Relaxed structures from a DFT study of the Al-terminated θ-CuAl2(110) / 8.2 H atoms per nm² / Al2-terminated θ-CuAl2(110) junction

They can include metastable forms and reference structures, such as a clean host or a free molecule. Learned potentials proposed many of the starting structures, and made any amorphous part.

The stack (Al66Cu36H5), relaxed in r2SCAN under constraints:
107
Lattice="8.3567 0 0 -4.0468 7.3115 0 0 0 36" pbc="T T F"
Al 3.536 1.273 6.5
Al -0.599 3.71 6.5
Al 3.624 6.147 6.5
Cu 1.425 0.054 7.27
Cu -0.642 1.273 7.27
Cu 5.647 2.492 7.27
Cu 3.58 3.71 7.27
Cu 1.513 4.929 7.27
Cu -0.555 6.147 7.27
Al 5.603 0.054 8.041
Al 1.469 2.492 8.041
Al -2.666 4.929 8.041
Al 0 0 9.392
Al 2.85 0.109 9.392
Al 4.222 2.437 9.392
Al -1.285 2.546 9.392
Al 0.088 4.874 9.392
Al 2.937 4.983 9.392
Al 5.603 0.054 10.744
Al 1.469 2.492 10.744
Al -2.666 4.929 10.744
Cu 1.425 0.055 11.497
Cu -0.642 1.273 11.497
Cu 5.647 2.492 11.496
Cu 3.58 3.71 11.497
Cu 1.513 4.929 11.497
Cu -0.555 6.148 11.496
Al 3.539 1.271 12.241
Al -0.602 3.712 12.241
Al 3.624 6.147 12.236
Al 6.291 1.226 13.593
Al 0.781 1.325 13.592
Al 2.158 3.661 13.593
Al 5.004 3.76 13.593
Al -1.974 6.098 13.594
Al 0.866 6.2 13.593
Al 3.542 1.273 14.913
Al -0.603 3.716 14.913
Al 3.624 6.15 14.916
Cu 1.425 0.059 15.733
Cu -0.64 1.276 15.733
Cu 5.648 2.494 15.741
Cu 3.578 3.712 15.733
Cu 1.514 4.929 15.733
Cu -0.554 6.15 15.741
Al 5.63 0.041 16.23
Al 1.469 2.494 16.222
Al -2.692 4.946 16.231
H 5.398 0.178 17.909
H 3.465 1.318 17.909
Al 6.955 2.273 17.908
H 1.471 2.494 17.909
Al 4.342 2.716 17.909
H -0.524 3.67 17.908
H -2.458 4.809 17.909
Al 2.959 5.021 17.909
Al 0.273 5.115 17.909
Al -1.381 7.186 17.908
Al 4.29 7.279 17.909
Al 5.631 0.042 19.587
Al 1.47 2.495 19.595
Al -2.691 4.948 19.586
Cu 1.426 0.06 20.085
Cu -0.639 1.277 20.085
Cu 5.648 2.495 20.077
Cu 3.579 3.713 20.085
Cu 1.514 4.93 20.085
Cu -0.553 6.151 20.077
Al 3.542 1.273 20.906
Al -0.602 3.716 20.906
Al 3.625 6.151 20.904
Al 6.291 1.227 22.224
Al 0.782 1.327 22.225
Al 2.158 3.663 22.225
Al 5.005 3.763 22.224
Al -1.974 6.1 22.224
Al 0.867 6.202 22.224
Al 3.541 1.275 23.582
Al -0.6 3.716 23.582
Al 3.625 6.151 23.587
Cu 1.426 0.058 24.318
Cu -0.641 1.277 24.318
Cu 5.648 2.496 24.318
Cu 3.581 3.714 24.318
Cu 1.514 4.933 24.318
Cu -0.553 6.151 24.318
Al 5.605 0.058 25.088
Al 1.47 2.496 25.088
Al -2.664 4.933 25.088
Al 0.001 0.004 26.44
Al 2.851 0.113 26.44
Al 4.224 2.441 26.44
Al -1.283 2.55 26.44
Al 0.089 4.878 26.44
Al 2.939 4.987 26.44
Al 5.605 0.058 27.791
Al 1.47 2.496 27.791
Al -2.664 4.933 27.791
Cu 1.426 0.058 28.562
Cu -0.641 1.277 28.562
Cu 5.648 2.496 28.562
Cu 3.581 3.714 28.562
Cu 1.514 4.933 28.562
Cu -0.553 6.151 28.562
Al 3.537 1.277 29.332
Al -0.597 3.714 29.332
Al 3.625 6.151 29.332

The stack (Al66Cu36H5), relaxed in r2SCAN under constraints:
107
Lattice="8.3567 0 0 -4.0468 7.3115 0 0 0 36" pbc="T T F"
Al 3.536 1.273 6.5
Al -0.599 3.71 6.5
Al 3.624 6.147 6.5
Cu 1.425 0.054 7.27
Cu -0.642 1.273 7.27
Cu 5.647 2.492 7.27
Cu 3.58 3.71 7.27
Cu 1.513 4.929 7.27
Cu -0.555 6.147 7.27
Al 5.603 0.054 8.041
Al 1.469 2.492 8.041
Al -2.666 4.929 8.041
Al 0 0 9.392
Al 2.85 0.109 9.392
Al 4.222 2.437 9.392
Al -1.285 2.546 9.392
Al 0.088 4.874 9.392
Al 2.937 4.983 9.392
Al 5.603 0.054 10.744
Al 1.469 2.492 10.744
Al -2.666 4.929 10.744
Cu 1.426 0.054 11.497
Cu -0.643 1.273 11.499
Cu 5.646 2.493 11.497
Cu 3.581 3.71 11.497
Cu 1.513 4.929 11.499
Cu -0.556 6.148 11.497
Al 3.536 1.273 12.237
Al -0.603 3.713 12.24
Al 3.628 6.145 12.24
Al 6.292 1.225 13.592
Al 0.779 1.323 13.592
Al 2.158 3.662 13.592
Al 5.004 3.764 13.605
Al -1.979 6.095 13.605
Al 0.867 6.198 13.592
Al 3.535 1.275 14.906
Al -0.632 3.732 14.917
Al 3.656 6.13 14.917
Cu 1.419 0.046 15.733
Cu -0.643 1.275 15.735
Cu 5.651 2.504 15.733
Cu 3.586 3.722 15.733
Cu 1.512 4.931 15.735
Cu -0.562 6.14 15.733
Al 5.604 0.055 16.197
Al 1.467 2.494 16.198
Al -2.666 4.931 16.502
H 5.521 0.105 17.909
Al 0.139 0.204 17.91
H 3.536 1.275 17.909
Al 6.932 2.348 17.909
H 1.551 2.445 17.909
Al 4.375 2.7 17.91
H -0.314 3.545 17.909
Al 2.828 4.766 17.909
Al 0.195 5.096 17.91
H 3.34 6.317 17.908
Al -1.351 7.162 17.909
Al -2.666 4.932 19.316
Al 5.604 0.057 19.621
Al 1.467 2.496 19.621
Cu 1.42 0.047 20.085
Cu -0.643 1.276 20.083
Cu 5.651 2.505 20.085
Cu 3.586 3.722 20.085
Cu 1.512 4.932 20.083
Cu -0.562 6.141 20.085
Al 3.535 1.276 20.914
Al -0.632 3.732 20.903
Al 3.656 6.131 20.903
Al 6.292 1.227 22.227
Al 0.778 1.326 22.226
Al 2.157 3.665 22.227
Al 5.003 3.767 22.213
Al -1.98 6.098 22.214
Al 0.866 6.2 22.226
Al 3.535 1.278 23.586
Al -0.603 3.717 23.583
Al 3.627 6.15 23.583
Cu 1.424 0.059 24.318
Cu -0.643 1.278 24.318
Cu 5.646 2.496 24.318
Cu 3.579 3.715 24.318
Cu 1.512 4.933 24.318
Cu -0.555 6.152 24.318
Al 5.603 0.059 25.089
Al 1.468 2.496 25.089
Al -2.666 4.933 25.089
Al -0.001 0.005 26.44
Al 2.849 0.113 26.44
Al 4.222 2.442 26.44
Al -1.285 2.551 26.44
Al 0.087 4.879 26.44
Al 2.937 4.988 26.44
Al 5.603 0.059 27.792
Al 1.468 2.496 27.792
Al -2.666 4.933 27.792
Cu 1.424 0.059 28.562
Cu -0.643 1.278 28.562
Cu 5.646 2.496 28.562
Cu 3.579 3.715 28.562
Cu 1.512 4.933 28.562
Cu -0.555 6.152 28.562
Al 3.535 1.278 29.332
Al -0.599 3.715 29.332
Al 3.623 6.152 29.332

The stack (Al66Cu36H5), relaxed in r2SCAN under constraints:
107
Lattice="8.3567 0 0 -4.0468 7.3115 0 0 0 36" pbc="T T F"
Al 3.536 1.273 6.5
Al -0.599 3.71 6.5
Al 3.624 6.147 6.5
Cu 1.425 0.054 7.27
Cu -0.642 1.273 7.27
Cu 5.647 2.492 7.27
Cu 3.58 3.71 7.27
Cu 1.513 4.929 7.27
Cu -0.555 6.147 7.27
Al 5.603 0.054 8.041
Al 1.469 2.492 8.041
Al -2.666 4.929 8.041
Al 0 0 9.392
Al 2.85 0.109 9.392
Al 4.222 2.437 9.392
Al -1.285 2.546 9.392
Al 0.088 4.874 9.392
Al 2.937 4.983 9.392
Al 5.603 0.054 10.744
Al 1.469 2.492 10.744
Al -2.666 4.929 10.744
Cu 1.421 0.048 11.502
Cu -0.637 1.271 11.501
Cu 5.653 2.49 11.501
Cu 3.584 3.72 11.486
Cu 1.511 4.932 11.489
Cu -0.557 6.146 11.503
Al 3.526 1.288 12.179
Al -0.598 3.71 12.245
Al 3.626 6.143 12.249
Al 6.312 1.212 13.598
Al 0.806 1.325 13.61
Al 2.159 3.678 13.58
Al 4.994 3.735 13.6
Al -1.981 6.075 13.604
Al 0.883 6.176 13.597
Al 3.59 1.173 14.802
Al -0.558 3.696 14.928
Al 3.622 6.126 14.927
Cu 1.414 0.029 15.748
Cu -0.626 1.264 15.729
Cu 5.677 2.484 15.745
Cu 1.513 4.92 15.741
Cu 3.575 3.681 15.758
Cu -0.549 6.147 15.759
H 2.87 2.198 16.071
Al 5.613 0.05 16.242
Al -2.631 4.895 16.247
Al 1.26 2.573 16.654
H 3.711 1.213 17.839
H 5.637 0.047 17.925
Al 0.127 0.28 17.93
Al -1.258 2.564 17.95
Al 2.737 4.736 17.942
Al 0.077 4.851 17.941
H 5.479 5.018 17.923
H 3.565 6.175 17.903
Al -1.312 7.2 17.928
Al 4.421 2.698 17.965
Al 1.443 2.515 19.361
Al 5.607 0.063 19.609
Al -2.632 4.92 19.603
Cu 1.433 0.066 20.088
Cu -0.637 1.27 20.113
Cu 5.656 2.495 20.111
Cu 3.579 3.715 20.103
Cu 1.517 4.941 20.119
Cu -0.548 6.159 20.087
Al 3.51 1.298 20.904
Al -0.557 3.696 20.891
Al 3.633 6.151 20.917
Al 6.302 1.228 22.241
Al 0.794 1.331 22.223
Al 2.164 3.663 22.229
Al 5.015 3.774 22.239
Al -1.967 6.108 22.235
Al 0.875 6.205 22.236
Al 3.544 1.286 23.589
Al -0.584 3.721 23.584
Al 3.64 6.157 23.595
Cu 1.438 0.066 24.326
Cu -0.629 1.285 24.326
Cu 5.66 2.503 24.326
Cu 3.593 3.722 24.326
Cu 1.526 4.94 24.326
Cu -0.542 6.159 24.326
Al 5.616 0.066 25.097
Al 1.482 2.503 25.097
Al -2.653 4.94 25.097
Al 0.013 0.012 26.448
Al 2.863 0.12 26.448
Al 4.235 2.449 26.448
Al -1.272 2.557 26.448
Al 0.101 4.886 26.448
Al 2.95 4.995 26.448
Al 5.616 0.066 27.8
Al 1.482 2.503 27.8
Al -2.653 4.94 27.8
Cu 1.438 0.066 28.57
Cu -0.629 1.285 28.57
Cu 5.66 2.503 28.57
Cu 3.593 3.722 28.57
Cu 1.526 4.94 28.57
Cu -0.542 6.159 28.57
Al 3.549 1.285 29.34
Al -0.586 3.722 29.34
Al 3.637 6.159 29.34

The stack (Al66Cu36H5), relaxed in r2SCAN under constraints:
107
Lattice="8.3567 0 0 -4.0468 7.3115 0 0 0 36" pbc="T T F"
Al 3.536 1.273 6.5
Al -0.599 3.71 6.5
Al 3.624 6.147 6.5
Cu 1.425 0.054 7.27
Cu -0.642 1.273 7.27
Cu 5.647 2.492 7.27
Cu 3.58 3.71 7.27
Cu 1.513 4.929 7.27
Cu -0.555 6.147 7.27
Al 5.603 0.054 8.041
Al 1.469 2.492 8.041
Al -2.666 4.929 8.041
Al 0 0 9.392
Al 2.85 0.109 9.392
Al 4.222 2.437 9.392
Al -1.285 2.546 9.392
Al 0.088 4.874 9.392
Al 2.937 4.983 9.392
Al 5.603 0.054 10.744
Al 1.469 2.492 10.744
Al -2.666 4.929 10.744
Cu 1.431 0.059 11.488
Cu -0.644 1.275 11.496
Cu 5.645 2.495 11.507
Cu 3.578 3.706 11.505
Cu 1.515 4.925 11.497
Cu -0.549 6.146 11.496
Al 3.529 1.274 12.248
Al -0.595 3.708 12.237
Al 3.639 6.148 12.183
Al 6.288 1.226 13.594
Al 0.775 1.298 13.605
Al 2.15 3.635 13.61
Al 5.004 3.777 13.61
Al -1.954 6.099 13.583
Al 0.855 6.198 13.594
Al 3.532 6.131 14.807
Al 3.506 1.272 14.933
Al -0.522 3.678 14.906
Cu -0.646 1.293 15.725
Cu 5.637 2.477 15.737
Cu 3.561 3.672 15.749
Cu 1.522 4.932 15.732
Cu 1.43 0.066 15.763
Cu -0.549 6.141 15.751
H 4.738 6.106 16.129
Al 5.61 0.053 16.236
Al -2.499 4.785 16.351
Al 1.428 2.515 16.536
H 5.671 0.029 17.919
H 3.804 1.123 17.894
Al -1.262 2.585 17.922
Al 4.34 2.67 17.924
Al 2.747 4.768 17.915
Al 0.085 4.851 17.923
H 5.44 5.108 17.943
H 3.58 6.216 17.874
Al -1.322 7.206 17.937
Al 0.115 0.342 17.96
Al 1.438 2.54 19.32
Al 5.598 0.085 19.6
Al -2.634 4.939 19.6
Cu 1.429 0.095 20.093
Cu -0.647 1.304 20.115
Cu 5.643 2.518 20.08
Cu 3.572 3.733 20.078
Cu 1.515 4.957 20.093
Cu -0.552 6.172 20.091
Al 3.505 1.321 20.898
Al -0.561 3.717 20.883
Al 3.628 6.172 20.903
Al 6.285 1.257 22.229
Al 0.782 1.365 22.218
Al 2.155 3.692 22.214
Al 4.996 3.795 22.223
Al -1.982 6.129 22.228
Al 0.865 6.23 22.225
Al 3.522 1.319 23.581
Al -0.603 3.751 23.576
Al 3.617 6.188 23.581
Cu 1.417 0.098 24.316
Cu -0.651 1.316 24.316
Cu 5.639 2.535 24.316
Cu 3.572 3.753 24.316
Cu 1.504 4.972 24.316
Cu -0.563 6.191 24.316
Al 5.595 0.098 25.086
Al 1.46 2.535 25.086
Al -2.674 4.972 25.086
Al -0.008 0.043 26.438
Al 2.841 0.152 26.438
Al 4.214 2.48 26.438
Al -1.293 2.589 26.438
Al 0.079 4.918 26.438
Al 2.929 5.026 26.438
Al 5.595 0.098 27.789
Al 1.46 2.535 27.789
Al -2.674 4.972 27.789
Cu 1.417 0.098 28.56
Cu -0.651 1.316 28.56
Cu 5.639 2.535 28.56
Cu 3.572 3.753 28.56
Cu 1.504 4.972 28.56
Cu -0.563 6.191 28.56
Al 3.528 1.316 29.33
Al -0.607 3.753 29.33
Al 3.615 6.191 29.33

The stack (Al66Cu36H5), relaxed in r2SCAN under constraints:
107
Lattice="8.3567 0 0 -4.0468 7.3115 0 0 0 36" pbc="T T F"
Al 3.536 1.273 6.5
Al -0.599 3.71 6.5
Al 3.624 6.147 6.5
Cu 1.425 0.054 7.27
Cu -0.642 1.273 7.27
Cu 5.647 2.492 7.27
Cu 3.58 3.71 7.27
Cu 1.513 4.929 7.27
Cu -0.555 6.147 7.27
Al 5.603 0.054 8.041
Al 1.469 2.492 8.041
Al -2.666 4.929 8.041
Al 0 0 9.392
Al 2.85 0.109 9.392
Al 4.222 2.437 9.392
Al -1.285 2.546 9.392
Al 0.088 4.874 9.392
Al 2.937 4.983 9.392
Al 5.603 0.054 10.744
Al 1.469 2.492 10.744
Al -2.666 4.929 10.744
Cu 1.423 0.06 11.492
Cu -0.647 1.272 11.5
Cu 5.642 2.486 11.504
Cu 3.584 3.708 11.504
Cu 1.518 4.928 11.498
Cu -0.552 6.157 11.486
Al -0.604 3.722 12.178
Al 3.624 6.147 12.243
Al 3.535 1.27 12.253
Al 6.286 1.2 13.601
Al 0.787 1.306 13.597
Al 2.17 3.651 13.595
Al 5.023 3.769 13.613
Al -1.98 6.119 13.582
Al 0.859 6.171 13.595
Al -0.551 3.615 14.802
Al 3.526 1.26 14.947
Al 3.656 6.138 14.915
Cu 5.636 2.476 15.736
Cu 3.597 3.715 15.734
Cu 1.535 4.925 15.739
Cu -0.564 6.124 15.744
Cu 1.415 0.033 15.75
Cu -0.642 1.278 15.758
H -1.241 4.658 16.093
Al 5.595 0.047 16.224
Al 1.491 2.479 16.239
Al 5.506 4.971 16.665
H -0.453 3.685 17.834
Al 2.851 0.117 17.924
Al 0.184 0.208 17.929
Al 4.232 2.425 17.919
Al 6.907 2.378 17.922
H 1.384 2.572 17.921
Al 2.864 4.718 17.93
H 3.428 6.267 17.893
H 1.586 7.302 17.918
Al 0.242 5.176 17.963
Al -2.657 4.946 19.349
Al 5.605 0.077 19.613
Al 1.498 2.496 19.605
Cu 1.43 0.062 20.098
Cu -0.632 1.291 20.073
Cu 5.663 2.516 20.089
Cu 3.601 3.724 20.096
Cu 1.531 4.943 20.098
Cu -0.553 6.158 20.103
Al 3.549 1.286 20.895
Al -0.614 3.742 20.892
Al 3.665 6.144 20.897
Al 6.311 1.243 22.226
Al 0.79 1.345 22.225
Al 2.168 3.676 22.23
Al 5.02 3.78 22.211
Al -1.968 6.114 22.217
Al 0.887 6.22 22.229
Al 3.553 1.297 23.585
Al -0.583 3.733 23.574
Al 3.642 6.17 23.578
Cu 1.442 0.078 24.316
Cu -0.625 1.297 24.316
Cu 5.665 2.515 24.316
Cu 3.597 3.734 24.316
Cu 1.53 4.952 24.316
Cu -0.537 6.171 24.316
Al 5.621 0.078 25.086
Al 1.486 2.515 25.086
Al -2.648 4.952 25.086
Al 0.018 0.024 26.438
Al 2.867 0.132 26.438
Al 4.24 2.461 26.438
Al -1.267 2.57 26.438
Al 0.105 4.898 26.438
Al 2.955 5.007 26.438
Al 5.621 0.078 27.789
Al 1.486 2.515 27.789
Al -2.648 4.952 27.789
Cu 1.442 0.078 28.559
Cu -0.625 1.297 28.559
Cu 5.665 2.515 28.559
Cu 3.597 3.734 28.559
Cu 1.53 4.952 28.559
Cu -0.537 6.171 28.559
Al 3.553 1.297 29.33
Al -0.581 3.734 29.33
Al 3.641 6.171 29.33

The stack (Al66Cu36H5), relaxed in r2SCAN under constraints:
107
Lattice="8.3567 0 0 -4.0468 7.3115 0 0 0 36" pbc="T T F"
Al 3.536 1.273 6.5
Al -0.599 3.71 6.5
Al 3.624 6.147 6.5
Cu 1.425 0.054 7.27
Cu -0.642 1.273 7.27
Cu 5.647 2.492 7.27
Cu 3.58 3.71 7.27
Cu 1.513 4.929 7.27
Cu -0.555 6.147 7.27
Al 5.603 0.054 8.041
Al 1.469 2.492 8.041
Al -2.666 4.929 8.041
Al 0 0 9.392
Al 2.85 0.109 9.392
Al 4.222 2.437 9.392
Al -1.285 2.546 9.392
Al 0.088 4.874 9.392
Al 2.937 4.983 9.392
Al 5.603 0.054 10.744
Al 1.469 2.492 10.744
Al -2.666 4.929 10.744
Cu 1.423 0.052 11.502
Cu -0.644 1.268 11.501
Cu 5.654 2.497 11.491
Cu 3.582 3.72 11.491
Cu 1.513 4.927 11.5
Cu -0.554 6.146 11.504
Al 3.547 1.287 12.165
Al -0.602 3.712 12.24
Al 3.625 6.145 12.254
Al 6.274 1.217 13.595
Al 0.754 1.323 13.601
Al 2.165 3.641 13.593
Al 5.016 3.774 13.586
Al -1.981 6.081 13.609
Al 0.884 6.171 13.605
Al 3.473 1.154 14.765
Al -0.627 3.743 14.92
Al 3.671 6.131 14.942
Cu 1.424 0.058 15.737
Cu -0.653 1.275 15.749
Cu 5.677 2.522 15.75
Cu 3.586 3.732 15.734
Cu 1.523 4.914 15.755
Cu -0.555 6.139 15.76
Al 5.645 0.012 16.232
H 4.092 2.204 16.178
Al 1.437 2.488 16.219
Al -2.685 4.977 16.547
H 5.43 0.233 17.904
H 3.531 1.366 17.921
Al 6.967 2.318 17.927
H 1.554 2.487 17.907
H -0.359 3.595 17.905
Al 2.978 5.043 17.927
Al 0.235 5.124 17.928
Al -1.358 7.236 17.911
Al -4.024 7.294 17.926
Al 4.387 2.806 18.035
Al -2.668 5.004 19.339
Al 5.661 0.084 19.583
Al 1.496 2.543 19.597
Cu 1.46 0.108 20.099
Cu -0.608 1.314 20.09
Cu 5.69 2.548 20.115
Cu 3.603 3.766 20.143
Cu 1.535 4.973 20.086
Cu -0.532 6.194 20.077
Al 3.571 1.316 20.914
Al -0.597 3.779 20.903
Al 3.685 6.18 20.888
Al 6.322 1.266 22.237
Al 0.811 1.371 22.23
Al 2.181 3.71 22.241
Al 5.044 3.825 22.231
Al -1.942 6.151 22.219
Al 0.895 6.249 22.227
Al 3.57 1.329 23.591
Al -0.572 3.773 23.587
Al 3.657 6.205 23.581
Cu 1.456 0.114 24.323
Cu -0.611 1.332 24.323
Cu 5.678 2.551 24.323
Cu 3.611 3.769 24.323
Cu 1.544 4.988 24.323
Cu -0.523 6.207 24.323
Al 5.635 0.114 25.094
Al 1.5 2.551 25.094
Al -2.634 4.988 25.094
Al 0.031 0.059 26.445
Al 2.881 0.168 26.445
Al 4.254 2.496 26.445
Al -1.253 2.605 26.445
Al 0.119 4.934 26.445
Al 2.969 5.042 26.445
Al 5.635 0.114 27.797
Al 1.5 2.551 27.797
Al -2.634 4.988 27.797
Cu 1.456 0.114 28.567
Cu -0.611 1.332 28.567
Cu 5.678 2.551 28.567
Cu 3.611 3.769 28.567
Cu 1.544 4.988 28.567
Cu -0.523 6.207 28.567
Al 3.567 1.332 29.337
Al -0.567 3.769 29.337
Al 3.655 6.207 29.337

The stack (Al66Cu36H5), relaxed in r2SCAN under constraints:
107
Lattice="8.3567 0 0 -4.0468 7.3115 0 0 0 36" pbc="T T F"
Al 3.536 1.273 6.5
Al -0.599 3.71 6.5
Al 3.624 6.147 6.5
Cu 1.425 0.054 7.27
Cu -0.642 1.273 7.27
Cu 5.647 2.492 7.27
Cu 3.58 3.71 7.27
Cu 1.513 4.929 7.27
Cu -0.555 6.147 7.27
Al 5.603 0.054 8.041
Al 1.469 2.492 8.041
Al -2.666 4.929 8.041
Al 0 0 9.392
Al 2.85 0.109 9.392
Al 4.222 2.437 9.392
Al -1.285 2.546 9.392
Al 0.088 4.874 9.392
Al 2.937 4.983 9.392
Al 5.603 0.054 10.744
Al 1.469 2.492 10.744
Al -2.666 4.929 10.744
Cu 1.424 0.055 11.497
Cu -0.639 1.278 11.499
Cu 5.647 2.491 11.501
Cu 3.58 3.708 11.492
Cu 1.511 4.928 11.506
Cu -0.557 6.149 11.499
Al 3.535 1.273 12.246
Al 3.62 6.149 12.225
Al -0.591 3.71 12.257
Al 6.291 1.222 13.592
Al 0.776 1.328 13.609
Al 2.164 3.651 13.598
Al 4.997 3.758 13.594
Al -1.98 6.096 13.594
Al 0.859 6.211 13.592
Al 3.484 1.296 14.938
Al -0.578 3.681 14.943
Al 3.635 6.152 14.884
Cu 1.424 0.051 15.723
Cu -0.638 1.266 15.744
Cu 5.644 2.501 15.73
Cu 3.577 3.703 15.737
Cu 1.509 4.911 15.707
Cu -0.571 6.13 15.749
Al 5.555 0.106 16.202
Al -2.676 4.925 16.231
Al 1.502 2.456 16.519
H 1.709 5.582 17.185
H 5.791 0.043 17.902
Al 2.869 0.09 17.901
Al 0.213 0.221 17.91
Al 6.899 2.239 17.915
Al 4.194 2.349 17.908
H -0.967 3.804 17.89
H 5.586 4.961 17.92
H 3.644 6.125 17.898
Al 2.935 4.633 17.997
Al 0.171 4.962 17.967
Al 1.507 2.463 19.305
Al 5.591 0.041 19.594
Al -2.651 4.896 19.608
Cu 1.436 0.031 20.089
Cu -0.62 1.261 20.079
Cu 5.652 2.46 20.093
Cu 3.593 3.676 20.137
Cu 1.522 4.894 20.102
Cu -0.546 6.117 20.073
Al 3.505 1.26 20.874
Al -0.558 3.661 20.911
Al 3.635 6.131 20.911
Al 6.297 1.197 22.231
Al 0.783 1.302 22.218
Al 2.149 3.631 22.232
Al 5.012 3.741 22.241
Al -1.973 6.083 22.229
Al 0.868 6.175 22.233
Al 3.53 1.255 23.576
Al -0.597 3.69 23.591
Al 3.619 6.132 23.587
Cu 1.422 0.036 24.325
Cu -0.645 1.255 24.325
Cu 5.644 2.474 24.325
Cu 3.577 3.692 24.325
Cu 1.51 4.911 24.325
Cu -0.557 6.129 24.325
Al 5.6 0.036 25.096
Al 1.466 2.474 25.096
Al -2.669 4.911 25.096
Al 2.847 0.091 26.447
Al 4.22 2.419 26.447
Al -1.288 2.528 26.447
Al 0.085 4.856 26.447
Al 2.935 4.965 26.447
Al 4.307 7.294 26.447
Al 5.6 0.036 27.799
Al 1.466 2.474 27.799
Al -2.669 4.911 27.799
Cu 1.422 0.036 28.569
Cu -0.645 1.255 28.569
Cu 5.644 2.474 28.569
Cu 3.577 3.692 28.569
Cu 1.51 4.911 28.569
Cu -0.557 6.129 28.569
Al 3.533 1.255 29.339
Al -0.601 3.692 29.339
Al 3.621 6.129 29.339

The stack (Al66Cu36H5), relaxed in r2SCAN under constraints:
107
Lattice="8.3567 0 0 -4.0468 7.3115 0 0 0 36" pbc="T T F"
Al 3.536 1.273 6.5
Al -0.599 3.71 6.5
Al 3.624 6.147 6.5
Cu 1.425 0.054 7.27
Cu -0.642 1.273 7.27
Cu 5.647 2.492 7.27
Cu 3.58 3.71 7.27
Cu 1.513 4.929 7.27
Cu -0.555 6.147 7.27
Al 5.603 0.054 8.041
Al 1.469 2.492 8.041
Al -2.666 4.929 8.041
Al 0 0 9.392
Al 2.85 0.109 9.392
Al 4.222 2.437 9.392
Al -1.285 2.546 9.392
Al 0.088 4.874 9.392
Al 2.937 4.983 9.392
Al 5.603 0.054 10.744
Al 1.469 2.492 10.744
Al -2.666 4.929 10.744
Cu 1.421 0.051 11.508
Cu -0.641 1.271 11.505
Cu 5.649 2.489 11.5
Cu 3.581 3.717 11.49
Cu 1.508 4.934 11.493
Cu -0.559 6.148 11.501
Al 3.53 1.285 12.2
Al -0.6 3.709 12.226
Al 3.619 6.145 12.252
Al 6.294 1.213 13.607
Al 0.795 1.332 13.611
Al 2.146 3.682 13.582
Al 4.976 3.737 13.601
Al -1.997 6.083 13.604
Al 0.871 6.183 13.608
Al 3.615 1.158 14.834
Al -0.641 3.739 14.886
Al 3.57 6.158 14.933
Cu -0.669 1.245 15.732
Cu 5.65 2.477 15.742
Cu 1.498 4.939 15.745
Cu 1.397 0.038 15.753
Cu 3.566 3.712 15.771
Cu -0.558 6.162 15.752
H 2.939 2.226 16.11
Al -2.664 4.914 16.231
Al 1.251 2.563 16.338
Al 5.594 0.054 16.542
Al 0.057 0.234 17.925
H 3.423 1.376 17.905
Al -1.282 2.544 17.925
Al 2.745 4.837 17.938
H -2.691 4.916 17.925
Al 0.079 4.875 17.926
H 3.911 5.978 17.899
Al -1.282 7.181 17.92
H 1.641 2.416 17.952
Al 4.433 2.676 17.963
Al 5.624 0.054 19.306
Al 1.467 2.509 19.624
Al -2.641 4.929 19.62
Cu 1.439 0.059 20.08
Cu -0.634 1.266 20.091
Cu 5.662 2.481 20.105
Cu 3.594 3.722 20.097
Cu 1.525 4.945 20.1
Cu -0.532 6.164 20.084
Al 3.581 1.259 20.89
Al -0.588 3.717 20.897
Al 3.604 6.172 20.899
Al 6.31 1.22 22.217
Al 0.802 1.322 22.228
Al 2.176 3.662 22.234
Al 5.023 3.769 22.232
Al -1.957 6.104 22.228
Al 0.886 6.205 22.213
Al 3.564 1.274 23.577
Al -0.575 3.715 23.587
Al 3.646 6.153 23.58
Cu 1.45 0.058 24.32
Cu -0.618 1.277 24.32
Cu 5.672 2.495 24.32
Cu 3.605 3.714 24.32
Cu 1.537 4.932 24.32
Cu -0.53 6.151 24.32
Al 5.628 0.058 25.09
Al 1.493 2.495 25.09
Al -2.641 4.932 25.09
Al 0.025 0.004 26.442
Al 2.874 0.112 26.442
Al 4.247 2.441 26.442
Al -1.26 2.55 26.442
Al 0.112 4.878 26.442
Al 2.962 4.987 26.442
Al 5.628 0.058 27.793
Al 1.493 2.495 27.793
Al -2.641 4.932 27.793
Cu 1.45 0.058 28.564
Cu -0.618 1.277 28.564
Cu 5.672 2.495 28.564
Cu 3.605 3.714 28.564
Cu 1.537 4.932 28.564
Cu -0.53 6.151 28.564
Al 3.561 1.277 29.334
Al -0.574 3.714 29.334
Al 3.648 6.151 29.334
